Relaxed structures: Pnma Ca3AsN(110) on I41/amd YPO4(100)

1 cell of Ca3AsN(110) on 2 of YPO4(100), with [001] along [010]; the film is strained by +3.7% and +2.4% in the plane and −1.4% along its normal. The learned potential PET-MAD placed the film on the substrate, for up to three pairs of terminations. DFT then relaxed up to 6 Å on each side of the interface, with the rest of the substrate held and the rest of the film rigid, and the same atoms of each slab alone.

The interface (18 As, 54 Ca, 18 N, 96 O, 24 P and 24 Y atoms), relaxed in r2SCAN+rVV10:
234
Lattice="0 6.8611 0 -12.0437 0 0 0 0 60.48" pbc="T T F"
O -6.538 0 7.754
O -0.516 0 7.754
O -7.014 3.429 7.754
O -0.992 3.429 7.754
P -7.546 0 8.876
P -1.524 0 8.876
O -8.552 1.186 8.865
O -2.53 1.186 8.865
O -11.021 2.244 8.865
O -4.999 2.244 8.865
P -12.027 3.431 8.875
P -6.005 3.431 8.875
O -11.023 4.618 8.861
O -5.001 4.618 8.861
O -8.551 5.674 8.863
O -2.529 5.674 8.863
Y -10.633 0 8.996
Y -4.612 0 8.996
Y -8.941 3.431 8.998
Y -2.919 3.431 8.998
O -6.895 3.432 10.164
O -0.873 3.432 10.164
O -6.655 6.86 10.164
O -0.633 6.86 10.164
O -9.563 3.433 11.181
O -3.541 3.433 11.181
O -10.011 6.859 11.182
O -3.989 6.859 11.182
P -9.042 0 12.382
Y -6.04 0.001 12.378
P -3.02 0 12.382
Y -0.018 0.001 12.378
O -8.088 1.206 12.383
O -2.066 1.206 12.383
O -11.485 2.226 12.384
O -5.463 2.226 12.384
P -10.53 3.431 12.383
Y -7.51 3.432 12.377
P -4.508 3.431 12.383
Y -1.488 3.432 12.377
O -11.486 4.636 12.386
O -5.464 4.636 12.386
O -8.086 5.656 12.385
O -2.064 5.656 12.385
O -9.989 0 13.592
O -3.967 0 13.592
O -9.582 3.431 13.592
O -3.56 3.431 13.592
O -6.571 0 14.616
O -0.549 0 14.616
O -6.978 3.431 14.616
O -0.956 3.431 14.616
Y -10.538 0 15.819
P -7.527 0 15.819
Y -4.516 0 15.819
P -1.505 0 15.819
O -8.484 1.204 15.819
O -2.462 1.204 15.819
O -11.087 2.227 15.819
O -5.065 2.227 15.819
Y -9.033 3.431 15.819
P -6.022 3.431 15.819
Y -3.011 3.431 15.819
P 0 3.431 15.819
O -11.087 4.634 15.819
O -5.065 4.634 15.819
O -8.484 5.658 15.819
O -2.462 5.658 15.819
O -6.571 0 17.023
O -0.549 0 17.023
O -6.978 3.431 17.023
O -0.956 3.431 17.023
O -9.989 0 18.046
O -3.967 0 18.046
O -9.582 3.431 18.046
O -3.56 3.431 18.046
P -9.033 0 19.25
Y -6.022 0 19.25
P -3.011 0 19.25
Y 0 0 19.25
O -8.076 1.204 19.25
O -2.054 1.204 19.25
O -11.495 2.227 19.25
O -5.473 2.227 19.25
P -10.538 3.431 19.25
Y -7.527 3.431 19.25
P -4.516 3.431 19.25
Y -1.505 3.431 19.25
O -11.495 4.634 19.25
O -5.473 4.634 19.25
O -8.076 5.658 19.25
O -2.054 5.658 19.25
O -9.989 0 20.453
O -3.967 0 20.453
O -9.582 3.431 20.453
O -3.56 3.431 20.453
O -6.571 0 21.477
O -0.549 0 21.477
O -6.978 3.431 21.477
O -0.956 3.431 21.477
Y -10.526 0.004 22.669
P -7.528 0.007 22.68
O -8.493 1.203 22.662
O -2.466 1.198 22.675
O -11.096 2.218 22.671
O -5.065 2.218 22.668
Y -9.025 3.427 22.711
P -6.041 3.417 22.707
Y -3.032 3.422 22.676
P -0.012 3.421 22.691
O -11.102 4.633 22.72
O -5.076 4.628 22.715
O -2.457 5.649 22.687
O -8.483 5.661 22.701
Y -4.513 6.858 22.675
P -1.508 6.858 22.675
O -6.566 0.039 23.886
O -0.541 0.011 23.882
O -6.998 3.386 23.905
O -0.988 3.395 23.889
O -9.94 0.097 24.934
O -9.667 3.303 24.892
O -3.591 3.326 24.905
O -3.899 6.849 24.909
O -8.059 5.602 26
Y -12.007 6.811 26.032
O -11.631 2.171 26.135
P -10.628 3.355 26.088
P -4.55 3.383 26.134
Y -1.613 3.369 26.1
O -11.603 4.568 26.071
O -5.518 4.583 26.054
O -1.979 5.61 26.114
Y -5.954 6.8 26.051
O -5.5 2.168 26.17
P -9.028 6.778 26.173
P -2.998 6.777 26.168
O -2.03 1.121 26.286
O -8.029 1.083 26.443
Y -7.598 3.395 26.361
O -9.729 3.397 27.298
O -3.595 3.506 27.319
O -10.016 6.636 27.339
O -3.978 6.647 27.319
Ca -10.026 4.883 29.058
Ca -4.61 5.159 29.101
As -7.218 3.798 29.153
Ca -7.621 0.724 29.275
N -5.597 0.154 30.202
N -11.289 3.709 30.392
Ca -0.415 1.907 31.056
Ca -5.838 2.301 31.361
As -9.484 0.104 31.571
Ca -9.384 3.21 31.612
As -3.278 3.893 31.62
Ca -3.537 0.055 31.682
Ca -0.312 5.18 31.736
Ca -6.739 5.559 31.656
N -1.363 0.328 32.687
N -7.327 3.59 32.889
Ca -2.264 2.218 33.924
Ca -11.291 0.518 34.085
Ca -7.926 1.649 34.119
As -5.248 0.218 34.18
Ca -5.317 3.924 34.227
As -11.42 3.687 34.293
Ca -8.656 5.079 34.3
Ca -2.279 5.587 34.429
N -9.322 0.241 35.523
N -3.296 3.67 35.524
Ca -4.318 1.755 36.621
Ca -10.031 2.176 36.805
Ca -1.264 3.419 36.846
As -7.253 3.666 36.808
As -1.337 0.245 36.932
Ca -10.608 5.609 36.941
Ca -7.324 6.845 36.893
Ca -4.275 5.188 37.124
N -5.299 0.24 38.22
N -11.317 3.671 38.22
Ca -6.316 2.156 39.317
As -9.26 0.233 39.505
Ca -3.265 0.493 39.543
Ca -12.028 1.736 39.502
As -3.335 3.675 39.629
Ca -9.322 3.918 39.591
Ca -0.559 5.169 39.634
Ca -6.274 5.587 39.822
N -1.273 0.241 40.916
N -7.291 3.67 40.917
Ca -8.314 1.755 42.014
Ca -1.982 2.176 42.198
Ca -5.26 3.419 42.239
As -11.248 3.666 42.2
As -5.332 0.245 42.325
Ca -2.559 5.609 42.334
Ca -11.319 6.845 42.286
Ca -8.271 5.188 42.517
N -9.294 0.24 43.613
N -3.269 3.671 43.613
Ca -10.311 2.156 44.71
As -1.211 0.233 44.898
Ca -7.26 0.493 44.936
Ca -3.979 1.736 44.895
As -7.33 3.675 45.022
Ca -1.273 3.918 44.984
Ca -4.554 5.169 45.027
Ca -10.269 5.587 45.215
N -5.268 0.241 46.309
N -11.286 3.67 46.31
Ca -0.265 1.755 47.407
As -9.326 0.241 47.645
Ca -5.978 2.176 47.591
Ca -9.284 3.389 47.614
As -3.199 3.666 47.594
Ca -6.643 5.604 47.662
Ca -3.295 6.815 47.774
Ca -0.303 5.12 47.935
N -7.293 3.712 48.901
N -1.222 0.151 49.134
Ca -2.248 2.2 50.104
Ca -11.086 0.403 50.172
Ca -7.808 1.718 50.166
As -11.297 3.456 50.22
Ca -5.306 4.144 50.291
As -5.116 0.338 50.352
Ca -8.714 5.021 50.415
Ca -2.278 5.479 50.821
N -3.365 3.631 51.442
N -9.109 0.338 51.604
Ca -9.819 2.23 52.621
As -7.248 3.545 52.701
Ca -7.279 6.592 52.745
Ca -4.514 2.443 52.762

The strained slab of Pnma Ca3AsN(110) alone (18 As, 54 Ca and 18 N atoms), relaxed in r2SCAN+rVV10:
90
Lattice="0 6.8611 0 -12.0437 0 0 0 0 38.4" pbc="T T F"
Ca -7.326 0.703 7.371
As -7.343 3.771 7.383
Ca -10.061 4.906 7.368
Ca -4.782 5.073 7.494
N -5.48 0.113 8.508
N -11.218 3.695 8.67
Ca -0.278 1.834 9.28
As -9.475 0.119 9.732
Ca -5.863 2.294 9.686
Ca -9.28 3.17 9.814
Ca -3.495 0.054 9.944
As -3.287 3.87 9.871
Ca -0.272 5.12 10.036
Ca -6.78 5.594 9.956
N -1.307 0.315 10.955
N -7.302 3.607 11.188
Ca -2.232 2.221 12.175
Ca -11.272 0.529 12.349
As -5.236 0.236 12.446
Ca -7.906 1.682 12.436
Ca -5.293 3.947 12.504
As -11.4 3.687 12.589
Ca -8.656 5.066 12.583
Ca -2.256 5.591 12.698
N -9.299 0.246 13.793
N -3.273 3.674 13.793
Ca -4.296 1.76 14.89
Ca -10.008 2.18 15.074
Ca -1.242 3.424 15.116
As -7.23 3.67 15.077
As -1.315 0.249 15.201
Ca -10.585 5.613 15.21
Ca -7.302 6.85 15.163
Ca -4.253 5.192 15.393
N -5.276 0.244 16.49
N -11.295 3.675 16.489
Ca -6.293 2.161 17.587
As -9.237 0.238 17.775
Ca -3.242 0.497 17.813
Ca -12.005 1.741 17.772
As -3.312 3.68 17.899
Ca -9.299 3.922 17.86
Ca -0.536 5.174 17.904
Ca -6.251 5.591 18.091
N -1.25 0.246 19.186
N -7.268 3.674 19.186
Ca -8.291 1.76 20.283
Ca -1.96 2.18 20.467
Ca -5.237 3.424 20.509
As -11.225 3.67 20.47
As -5.31 0.249 20.594
Ca -2.537 5.613 20.603
Ca -11.297 6.85 20.556
Ca -8.248 5.192 20.786
N -9.271 0.244 21.883
N -3.246 3.675 21.882
Ca -10.288 2.161 22.98
As -1.189 0.238 23.168
Ca -7.237 0.497 23.206
Ca -3.957 1.741 23.165
As -7.308 3.68 23.292
Ca -1.25 3.922 23.253
Ca -4.531 5.174 23.297
Ca -10.246 5.591 23.485
N -5.246 0.246 24.579
N -11.263 3.674 24.579
Ca -0.242 1.76 25.676
As -9.303 0.246 25.914
Ca -5.955 2.18 25.86
Ca -9.261 3.394 25.883
As -3.177 3.67 25.863
Ca -6.62 5.609 25.931
Ca -3.272 6.82 26.043
Ca -0.28 5.124 26.205
N -7.271 3.716 27.171
N -1.2 0.156 27.403
Ca -11.063 0.408 28.441
Ca -7.785 1.723 28.435
Ca -2.226 2.205 28.374
As -11.274 3.461 28.489
As -5.093 0.342 28.621
Ca -5.283 4.148 28.561
Ca -8.691 5.025 28.684
Ca -2.256 5.484 29.09
N -3.343 3.635 29.711
N -9.086 0.342 29.873
Ca -9.796 2.234 30.891
Ca -4.491 2.447 31.032
As -7.225 3.549 30.97
Ca -7.256 6.596 31.015

The interface (18 As, 54 Ca, 18 N, 96 O, 24 P and 24 Y atoms), relaxed in r2SCAN+rVV10:
234
Lattice="0 6.8611 0 -12.0437 0 0 0 0 60.48" pbc="T T F"
O -6.538 0 7.782
O -0.516 0 7.782
O -7.014 3.429 7.782
O -0.992 3.429 7.782
P -7.546 0 8.903
P -1.524 0 8.903
O -8.552 1.186 8.893
O -2.53 1.186 8.893
O -11.021 2.244 8.892
O -4.999 2.244 8.892
P -12.027 3.431 8.902
P -6.005 3.431 8.902
O -11.023 4.618 8.889
O -5.001 4.618 8.889
O -8.551 5.674 8.89
O -2.529 5.674 8.89
Y -10.633 0 9.023
Y -4.612 0 9.023
Y -8.941 3.431 9.026
Y -2.919 3.431 9.026
O -6.895 3.432 10.191
O -0.873 3.432 10.191
O -6.655 6.86 10.191
O -0.633 6.86 10.191
O -9.563 3.433 11.209
O -3.541 3.433 11.209
O -10.011 6.859 11.209
O -3.989 6.859 11.209
P -9.042 0 12.409
Y -6.04 0.001 12.406
P -3.02 0 12.409
Y -0.018 0.001 12.406
O -8.088 1.206 12.411
O -2.066 1.206 12.411
O -11.485 2.226 12.411
O -5.463 2.226 12.411
P -10.53 3.431 12.41
Y -7.51 3.432 12.405
P -4.508 3.431 12.41
Y -1.488 3.432 12.405
O -11.486 4.636 12.414
O -5.464 4.636 12.414
O -8.086 5.656 12.413
O -2.064 5.656 12.413
O -9.989 0 13.62
O -3.967 0 13.62
O -9.582 3.431 13.62
O -3.56 3.431 13.62
O -6.571 0 14.643
O -0.549 0 14.643
O -6.978 3.431 14.643
O -0.956 3.431 14.643
Y -10.538 0 15.847
P -7.527 0 15.847
Y -4.516 0 15.847
P -1.505 0 15.847
O -8.484 1.204 15.847
O -2.462 1.204 15.847
O -11.087 2.227 15.847
O -5.065 2.227 15.847
Y -9.033 3.431 15.847
P -6.022 3.431 15.847
Y -3.011 3.431 15.847
P 0 3.431 15.847
O -11.087 4.634 15.847
O -5.065 4.634 15.847
O -8.484 5.658 15.847
O -2.462 5.658 15.847
O -6.571 0 17.05
O -0.549 0 17.05
O -6.978 3.431 17.05
O -0.956 3.431 17.05
O -9.989 0 18.074
O -3.967 0 18.074
O -9.582 3.431 18.074
O -3.56 3.431 18.074
P -9.033 0 19.277
Y -6.022 0 19.277
P -3.011 0 19.277
Y 0 0 19.277
O -8.076 1.204 19.277
O -2.054 1.204 19.277
O -11.495 2.227 19.277
O -5.473 2.227 19.277
P -10.538 3.431 19.277
Y -7.527 3.431 19.277
P -4.516 3.431 19.277
Y -1.505 3.431 19.277
O -11.495 4.634 19.277
O -5.473 4.634 19.277
O -8.076 5.658 19.277
O -2.054 5.658 19.277
O -9.989 0 20.481
O -3.967 0 20.481
O -9.582 3.431 20.481
O -3.56 3.431 20.481
O -6.571 0 21.505
O -0.549 0 21.505
O -6.978 3.431 21.505
O -0.956 3.431 21.505
Y -4.495 0.003 22.694
P -1.49 0.006 22.727
O -8.48 1.197 22.727
O -2.463 1.202 22.705
O -11.081 2.219 22.69
O -5.079 2.22 22.708
Y -9.046 3.423 22.681
P -6.026 3.431 22.713
Y -2.992 3.43 22.717
P -0.012 3.418 22.729
O -11.092 4.629 22.725
O -5.068 4.637 22.718
O -8.485 5.65 22.711
O -2.453 5.663 22.736
Y -10.538 6.857 22.732
P -7.528 6.852 22.706
O -0.532 0.029 23.938
O -7.005 3.438 23.908
O -0.963 3.391 23.929
O -6.558 6.837 23.911
O -9.605 3.363 24.891
O -3.635 3.357 24.881
O -3.923 0.075 24.963
O -9.929 6.83 24.995
O -5.611 2.196 26.07
P -10.563 3.388 26.108
Y -7.617 3.428 26.109
P -4.609 3.372 26.063
O -11.508 4.593 26.065
O -5.57 4.599 26.092
O -2.033 5.593 26.054
Y -5.989 6.843 26.058
P -9.012 0.018 26.244
O -7.993 1.188 26.223
O -11.53 2.18 26.194
Y -11.962 6.761 26.21
P -3.001 6.771 26.19
Y -1.588 3.385 26.342
O -8.035 5.671 26.287
O -2.012 1.081 26.444
O -9.601 3.387 27.297
O -3.723 3.356 27.279
O -9.964 0.113 27.422
O -3.972 6.65 27.379
Ca -10.738 2.125 28.971
Ca -4.13 4.781 29.029
As -1.29 3.638 29.124
Ca -1.999 0.805 29.186
N -11.93 0.441 30.032
N -5.483 3.544 30.257
Ca -6.667 1.739 31.008
Ca -0.844 5.409 31.324
Ca -9.798 6.564 31.361
As -9.549 3.511 31.467
As -3.704 6.825 31.519
Ca -0.21 2.063 31.648
Ca -3.629 3.088 31.563
Ca -6.607 4.968 31.624
N -7.694 0.079 32.55
N -1.604 3.513 32.85
Ca -8.671 1.969 33.804
As -11.56 0.059 34.037
Ca -5.583 0.336 33.99
Ca -2.276 1.6 34.129
Ca -2.897 5.042 34.118
As -5.659 3.487 34.181
Ca -11.664 3.861 34.175
Ca -8.607 5.422 34.333
N -3.607 0.076 35.427
N -9.624 3.504 35.427
Ca -10.647 1.59 36.524
Ca -4.316 2.011 36.708
As -1.538 3.5 36.711
As -7.666 0.08 36.835
Ca -7.593 3.254 36.75
Ca -4.893 5.444 36.845
Ca -1.609 6.68 36.797
Ca -10.604 5.022 37.027
N -11.628 0.074 38.124
N -5.602 3.505 38.123
Ca -0.601 1.991 39.221
As -3.545 0.068 39.409
Ca -9.594 0.327 39.447
Ca -6.313 1.571 39.406
As -9.664 3.51 39.533
Ca -3.607 3.752 39.494
Ca -6.888 5.004 39.538
Ca -0.559 5.422 39.726
N -7.602 0.076 40.82
N -1.576 3.504 40.82
Ca -2.599 1.59 41.917
Ca -8.311 2.011 42.101
Ca -11.588 3.254 42.143
As -5.533 3.5 42.104
As -11.661 0.08 42.228
Ca -8.888 5.444 42.238
Ca -5.605 6.68 42.19
Ca -2.556 5.022 42.42
N -3.579 0.074 43.517
N -9.598 3.505 43.516
Ca -4.596 1.991 44.614
As -7.54 0.068 44.802
Ca -1.545 0.327 44.84
Ca -10.308 1.571 44.799
As -1.615 3.51 44.926
Ca -7.602 3.752 44.887
Ca -10.883 5.004 44.931
Ca -4.554 5.422 45.119
N -11.597 0.076 46.213
N -5.571 3.504 46.213
Ca -6.594 1.59 47.31
As -3.637 0.101 47.535
Ca -0.263 2.011 47.494
Ca -3.555 3.161 47.46
As -9.528 3.5 47.497
Ca -0.844 5.41 47.476
Ca -9.624 6.731 47.687
Ca -6.597 5.01 47.894
N -1.557 3.516 48.74
N -7.59 0.062 49.115
Ca -2.842 5.142 49.844
Ca -8.476 2.228 50.031
As -5.421 3.342 50.057
As -11.63 0.21 50.195
Ca -11.681 3.91 50.172
Ca -5.435 0.337 50.311
Ca -2.394 1.807 50.286
Ca -8.875 5.554 50.758
N -9.696 3.562 51.358
N -3.546 6.474 51.574
Ca -4.253 4.521 52.513
As -1.528 3.463 52.623
Ca -1.568 6.519 52.592
Ca -10.849 2.419 52.727

The strained slab of Pnma Ca3AsN(110) alone (18 As, 54 Ca and 18 N atoms), relaxed in r2SCAN+rVV10:
90
Lattice="0 6.8611 0 -12.0437 0 0 0 0 38.4" pbc="T T F"
As -1.589 3.504 7.324
Ca -4.292 4.626 7.313
Ca -1.571 0.48 7.386
Ca -10.91 2.447 7.49
N -11.627 0.495 8.417
N -5.463 3.452 8.651
Ca -6.341 1.468 9.277
Ca -0.705 5.157 9.659
Ca -9.737 6.65 9.725
Ca -3.485 3.054 9.815
As -3.554 6.776 9.758
As -9.729 3.629 9.923
Ca -6.644 4.784 10.026
Ca -0.305 1.82 10.14
N -7.579 0.069 10.887
N -1.561 3.486 11.21
Ca -8.585 1.994 12.131
As -11.555 0.032 12.449
Ca -5.546 0.295 12.352
Ca -2.837 5.068 12.434
Ca -11.611 3.838 12.534
Ca -2.287 1.664 12.576
As -5.613 3.476 12.572
Ca -8.578 5.414 12.694
N -3.577 0.069 13.788
N -9.595 3.497 13.789
Ca -10.618 1.582 14.886
Ca -4.286 2.003 15.07
Ca -7.564 3.246 15.112
As -1.508 3.493 15.073
As -7.637 0.072 15.197
Ca -4.864 5.436 15.206
Ca -1.58 6.673 15.159
Ca -10.575 5.015 15.389
N -11.598 0.067 16.486
N -5.573 3.498 16.485
Ca -0.571 1.984 17.583
As -3.515 0.061 17.77
Ca -9.564 0.32 17.809
Ca -6.283 1.563 17.767
As -9.634 3.503 17.895
Ca -3.577 3.745 17.856
Ca -6.858 4.997 17.9
Ca -0.529 5.414 18.087
N -7.572 0.069 19.181
N -1.546 3.497 19.182
Ca -2.569 1.582 20.279
Ca -8.282 2.003 20.463
Ca -11.559 3.246 20.505
As -5.503 3.493 20.466
As -11.632 0.072 20.59
Ca -8.859 5.436 20.599
Ca -5.575 6.673 20.552
Ca -2.526 5.015 20.782
N -3.55 0.067 21.879
N -9.568 3.498 21.878
Ca -4.566 1.984 22.976
As -7.511 0.061 23.164
Ca -1.516 0.32 23.202
Ca -10.278 1.563 23.16
Ca -7.572 3.745 23.249
As -1.586 3.503 23.288
Ca -10.853 4.997 23.293
Ca -4.524 5.414 23.48
N -11.568 0.069 24.575
N -5.542 3.497 24.575
Ca -6.564 1.582 25.672
Ca -3.526 3.154 25.822
Ca -0.814 5.402 25.837
As -3.607 0.094 25.896
Ca -0.233 2.003 25.856
As -9.499 3.493 25.859
Ca -9.594 6.723 26.048
Ca -6.567 5.003 26.255
N -1.527 3.509 27.102
N -7.561 0.054 27.476
Ca -2.813 5.135 28.206
Ca -8.447 2.221 28.393
As -5.392 3.335 28.419
Ca -11.651 3.903 28.534
As -11.601 0.203 28.557
Ca -2.364 1.799 28.648
Ca -5.405 0.329 28.673
Ca -8.845 5.546 29.12
N -9.666 3.554 29.719
N -3.516 6.467 29.936
Ca -4.223 4.514 30.875
As -1.498 3.456 30.984
Ca -1.539 6.512 30.954
Ca -10.819 2.412 31.089
